Relaxed structures: Fm-3m BaSe(100) on R-3m NaScO2(10-14)

2 cells of BaSe(100) on 2 of NaScO2(10-14), with [010] along [1-210]; the film is strained by −2.0% and −4.5% in the plane and +1.2% along its normal. The learned potential PET-MAD placed the film on the substrate, for up to three pairs of terminations. DFT then relaxed up to 6 Å on each side of the interface, with the rest of the substrate held and the rest of the film rigid, and the same atoms of each slab alone.

The interface (12 Ba, 16 Na, 32 O, 16 Sc and 12 Se atoms), relaxed in r2SCAN+rVV10:
88
Lattice="6.31 0 0 0 6.4756 0 0 0 50.4" pbc="T T F"
Na 1.578 2.211 7.336
Na 4.733 2.211 7.336
O 3.153 4.053 7.373
O 6.308 4.053 7.373
O 0.001 0.351 7.594
O 3.156 0.351 7.594
Sc 1.576 5.35 7.566
Sc 4.731 5.35 7.566
O 1.577 5.541 9.591
O 4.732 5.541 9.591
Sc 3.154 0.523 9.685
Sc 6.309 0.523 9.685
Na 3.154 3.714 9.723
Na 6.309 3.714 9.723
O 1.578 1.916 9.843
O 4.733 1.916 9.843
O 0 0.598 11.828
O 3.155 0.598 11.828
Sc 1.577 2.028 11.956
Sc 4.732 2.028 11.956
Na 1.577 5.265 11.956
Na 4.732 5.265 11.956
O 0 3.458 12.085
O 3.155 3.458 12.085
O 1.577 2.135 14.087
O 4.732 2.135 14.087
Na 0 0.327 14.215
Na 3.155 0.327 14.215
Sc 0 3.565 14.215
Sc 3.155 3.565 14.215
O 1.577 4.995 14.344
O 4.732 4.995 14.344
O 0 3.672 16.346
O 3.155 3.672 16.346
Na 1.577 1.864 16.474
Na 4.732 1.864 16.474
Sc 1.577 5.102 16.474
Sc 4.732 5.102 16.474
O 0 0.056 16.603
O 3.155 0.056 16.603
O 1.577 5.209 18.604
O 4.732 5.209 18.604
Sc 0.003 0.163 18.728
Sc 3.151 0.163 18.728
Na 0.002 3.39 18.734
Na 3.155 3.39 18.734
O 1.578 1.575 18.842
O 4.733 1.581 18.889
O 3.16 0.262 20.854
O 6.306 0.263 20.854
Na 4.734 4.931 20.928
Sc 4.733 1.648 21.008
Sc 1.578 1.673 21.003
Na 1.578 4.947 20.984
O 3.163 3.112 21.114
O 6.304 3.111 21.114
O 1.579 1.836 23.009
O 4.735 4.598 23.139
O 4.733 1.817 23.233
Sc 3.175 3.287 23.159
Sc 6.292 3.286 23.159
Na 0.013 6.451 23.372
Na 3.146 6.452 23.368
O 1.578 4.573 23.591
Se 1.568 1.463 26.347
Ba 1.57 4.71 26.413
Ba 4.724 1.444 26.514
Se 4.724 4.655 26.465
Se 4.724 1.443 29.767
Ba 1.569 1.453 29.754
Se 1.569 4.691 29.771
Ba 4.724 4.681 29.776
Se 1.568 1.447 33.103
Ba 4.723 1.447 33.103
Ba 1.568 4.685 33.103
Se 4.723 4.685 33.103
Ba 1.568 1.447 36.448
Se 4.723 1.447 36.448
Se 1.568 4.685 36.448
Ba 4.723 4.685 36.448
Se 1.572 1.452 39.796
Ba 4.725 1.452 39.796
Ba 1.57 4.689 39.796
Se 4.727 4.689 39.796
Ba 1.571 1.45 43.076
Se 4.728 1.452 43.091
Se 1.573 4.689 43.091
Ba 4.726 4.688 43.076

The strained slab of Fm-3m BaSe(100) alone (12 Ba and 12 Se atoms), relaxed in r2SCAN+rVV10:
24
Lattice="6.31 0 0 0 6.4756 0 0 0 30.24" pbc="T T F"
Se 1.571 1.453 6.806
Ba 4.724 1.452 6.822
Ba 1.569 4.69 6.822
Se 4.726 4.691 6.806
Ba 1.567 1.451 10.098
Se 4.723 1.452 10.099
Se 1.568 4.69 10.099
Ba 4.721 4.689 10.098
Se 1.566 1.448 13.446
Ba 4.721 1.448 13.446
Ba 1.566 4.686 13.446
Se 4.721 4.686 13.446
Ba 1.566 1.448 16.791
Se 4.721 1.448 16.791
Se 1.566 4.686 16.791
Ba 4.721 4.686 16.791
Se 1.57 1.453 20.139
Ba 4.723 1.453 20.14
Ba 1.567 4.691 20.14
Se 4.725 4.691 20.139
Ba 1.569 1.452 23.419
Se 4.726 1.453 23.434
Se 1.571 4.691 23.434
Ba 4.724 4.69 23.419
